Relaxed surfaces of BInCu2Se4 (I-42m)

Miller indices refer to the conventional cell with roughly a = 5.6 Å, c = 10.6 Å. A slab's termination, or an adsorbate's site, needn't be the most stable one. Unless it was free, the lattice is the bulk crystal's, which may come from another functional.

A (001) slab (3 B, 6 Cu, 3 In and 12 Se atoms), relaxed in r2SCAN:
24
Lattice="5.5268 0 0 0 5.5268 0 0 0 30.3571" pbc="T T F"
Cu 0 2.763 8.139
Se 4.254 0.966 8.467
Se 1.273 4.561 8.467
B 0 0 9.844
In 2.763 2.763 9.778
Se 1.137 1.169 11.161
Se 4.39 4.358 11.161
Cu 2.763 0 12.481
Cu 0 2.763 12.534
Se 3.906 1.61 13.858
Se 1.621 3.917 13.858
In 0 0 15.179
B 2.763 2.763 15.179
Se 1.621 1.61 16.499
Se 3.906 3.917 16.499
Cu 0 2.763 17.824
Cu 2.763 0 17.876
Se 4.39 1.169 19.196
Se 1.137 4.358 19.196
B 0 0 20.513
In 2.763 2.763 20.579
Se 1.273 0.966 21.89
Se 4.254 4.561 21.89
Cu 0 2.763 22.218

A (001) slab (3 B, 6 Cu, 3 In and 12 Se atoms), relaxed in r2SCAN with the first 8 atoms held:
24
Lattice="5.5268 0 0 0 5.5268 0 0 0 29.0085" pbc="T T F"
Cu 2.763 0 12.509
Cu 0 2.763 12.509
Se 4.38 1.147 13.858
Se 1.147 4.38 13.858
B 0 0 15.179
In 2.763 2.763 15.179
Se 1.147 1.147 16.499
Se 4.38 4.38 16.499
Cu 2.763 0 7.538
Cu 0 2.763 7.538
Se 3.894 1.633 8.468
Se 1.633 3.894 8.468
In 0 0 9.925
B 2.763 2.763 9.852
Se 1.65 1.65 11.14
Se 3.877 3.877 11.14
Cu 2.763 0 17.898
Cu 0 2.763 17.898
Se 3.933 1.594 19.198
Se 1.594 3.933 19.198
B 2.763 2.763 20.551
In 0 0 20.691
Se 1.649 1.649 21.863
Se 3.877 3.877 21.863

A (001) slab (3 B, 6 Cu, 3 In and 12 Se atoms), relaxed in r2SCAN with the first 8 atoms held:
24
Lattice="5.5268 0 0 0 5.5268 0 0 0 29.0085" pbc="T T F"
Cu 2.763 0 12.509
Cu 0 2.763 12.509
Se 4.38 1.147 13.858
Se 1.147 4.38 13.858
B 0 0 15.179
In 2.763 2.763 15.179
Se 1.147 1.147 16.499
Se 4.38 4.38 16.499
Cu 2.763 0 7.542
Cu 0 2.763 7.542
Se 3.87 1.657 8.474
Se 1.657 3.87 8.474
In 0 0 9.817
B 2.763 2.763 9.884
Se 1.629 1.629 11.142
Se 3.897 3.897 11.142
Cu 2.763 0 17.898
Cu 0 2.763 17.898
Se 3.932 1.595 19.205
Se 1.595 3.932 19.205
B 2.763 2.763 20.552
In 0 0 20.695
Se 1.652 1.652 21.87
Se 3.875 3.875 21.87

A (102) slab (6 B, 12 Cu, 6 In and 24 Se atoms), relaxed in r2SCAN:
48
Lattice="5.5268 0 0 0 15.369 0 0 0 24.2857" pbc="T T F"
Se 1.28 4.101 6.86
Se 1.637 8.052 7.127
Se 1.633 11.323 7.229
Se 1.056 15.259 7.504
Cu 2.341 5.926 7.807
B 2.487 9.706 7.877
Cu 2.415 13.386 7.949
In 2.336 2.095 7.963
Cu 0.311 3.866 9.041
Se 4.036 9.784 9.124
Cu 0.189 11.583 9.125
Se 4.414 13.59 9.143
In 0.061 7.605 9.203
B 0.003 15.339 9.266
Se 4.495 1.8 9.411
Se 4 5.541 9.446
Se 1.16 0.088 11.037
Cu 2.784 1.867 11.105
Se 1.654 3.988 11.058
B 2.855 5.704 11.204
Cu 2.89 9.54 11.234
In 2.77 13.364 11.175
Se 1.714 7.453 11.284
Se 1.21 11.264 11.321
Se 3.973 5.827 12.964
Se 4.477 9.638 13.002
In 0.007 3.727 13.111
Cu 0.127 7.551 13.051
B 0.092 11.387 13.081
Se 3.924 1.634 13.249
Se 4.417 13.102 13.227
Cu 0.02 15.224 13.18
Se 1.236 11.55 14.839
Se 1.732 15.291 14.875
B 2.766 1.752 15.02
Se 1.65 3.5 15.143
In 2.825 9.486 15.082
Cu 2.952 5.508 15.161
Se 1.272 7.307 15.161
Cu 3.075 13.225 15.245
Cu 5.179 3.705 16.336
In 5.099 14.996 16.322
B 5.25 7.385 16.408
Cu 5.105 11.165 16.478
Se 3.82 1.832 16.781
Se 4.396 5.768 17.057
Se 4.4 9.039 17.158
Se 4.043 12.99 17.425

A (103) slab (8 B, 16 Cu, 8 In and 32 Se atoms), relaxed in r2SCAN with the first 22 atoms held:
64
Lattice="10.2406 0 0 2.9828 10.6436 0 0 0 26.3099" pbc="T T F"
Se 3.219 3.159 11.4
Se 4.711 8.481 11.4
Cu 4.921 1.491 11.659
Cu 6.412 6.813 11.659
Se 6.989 2.59 12.171
Se 8.481 7.911 12.171
In 8.55 0.474 12.407
In 10.041 5.796 12.407
Se 0.742 1.47 12.642
Se 2.234 6.792 12.642
Cu 3.43 4.779 13.155
Cu 4.921 10.1 13.155
Se 5.751 5.32 13.414
Se 7.242 10.641 13.414
B 7.059 3.762 13.903
B 8.55 9.083 13.903
Se 8.986 4.413 14.392
Se 10.477 9.735 14.392
Cu 10.687 2.745 14.651
Cu 12.179 8.066 14.651
Se 2.515 3.844 15.164
Se 4.006 9.165 15.164
Se 4.696 2.961 7.377
Se 5.957 8.021 7.477
Cu 2.667 2.258 7.96
Se 7.707 2.004 8.07
Se 9.169 7.278 8.142
B 5.832 1.658 8.411
B 7.282 6.94 8.456
Se 2.705 6.785 9.102
Cu 9.089 0.572 9.196
Se 1.127 1.27 9.235
Cu 10.744 5.965 9.231
In 5.752 9.789 9.331
In 4.216 4.698 9.434
Se 5.24 0.206 9.643
Se 6.756 5.459 9.71
Cu 7.95 3.339 10.059
Cu 9.391 8.688 10.053
Se 10.205 4.033 10.428
Se 11.657 9.342 10.472
B 1.299 2.514 10.944
B 2.801 7.807 10.892
In 4.113 1.753 15.378
In 5.539 7.021 15.442
Se 6.544 2.679 15.644
Se 8.007 7.962 15.607
Cu 7.619 0.473 16.385
Se 9.997 1.202 16.383
Cu 9.094 5.811 16.37
Se 11.444 6.556 16.381
B 2.643 5.09 16.891
B 4.123 10.304 16.938
Cu 6.327 4.422 17.209
Cu 8.122 9.605 17.233
Se 3.129 0.269 17.347
Se 4.471 5.815 17.48
In 9.953 3.41 17.77
In 11.609 8.743 17.839
Cu 2.761 2.214 18.372
Se 8.172 5.048 18.453
Se 9.816 10.384 18.537
Se 2.003 4.281 18.715
Se 3.683 9.389 18.661

A (111) slab (6 B, 12 Cu, 6 In and 24 Se atoms), relaxed in r2SCAN with the first 20 atoms held:
48
Lattice="7.8161 0 0 -3.9081 11.3708 0 0 0 24.8864" pbc="T T F"
Cu 1.954 1.835 10.376
Cu 5.862 1.835 10.376
Se -1.622 8.787 10.84
Se 1.622 8.787 10.84
B 0 10.028 11.294
In 3.908 10.028 11.294
Se 3.908 5.697 11.437
Se 0 5.469 12.059
Cu -1.954 6.849 12.211
Cu 1.954 6.849 12.211
Se 1.622 2.43 12.675
Se 6.194 2.43 12.675
B 0 3.671 13.129
In 3.908 3.671 13.129
Se 0 10.71 13.272
Se 3.908 10.482 13.894
Cu 1.954 0.492 14.046
Cu 5.862 0.492 14.046
Se -2.286 7.444 14.51
Se 2.286 7.444 14.51
Se -2.354 10.081 6.933
Se 2.354 10.081 6.933
Se 0 7.013 7.695
B 3.908 10.769 7.928
Se 3.908 6.674 8.25
In 0 10.078 8.155
Cu -1.981 8.088 8.495
Cu 1.981 8.088 8.495
Se 2.28 3.759 8.924
Se 5.536 3.759 8.924
In 0 5.021 9.405
B 3.908 4.992 9.434
Se 0 0.614 9.515
Se 3.908 0.383 10.176
B 3.908 8.689 15.022
Se 0 4.209 15.108
In 0 8.721 15.059
Cu 2.037 5.295 15.329
Cu 5.779 5.295 15.329
Se 3.908 4.023 15.878
B 3.908 2.032 16.263
Se 2.163 1.185 16.392
Se 5.653 1.185 16.392
Se 3.908 9.191 16.974
Cu -1.825 10.304 17.043
Cu 1.825 10.304 17.043
In 0 2.871 17.641
Se 0 9.005 17.611
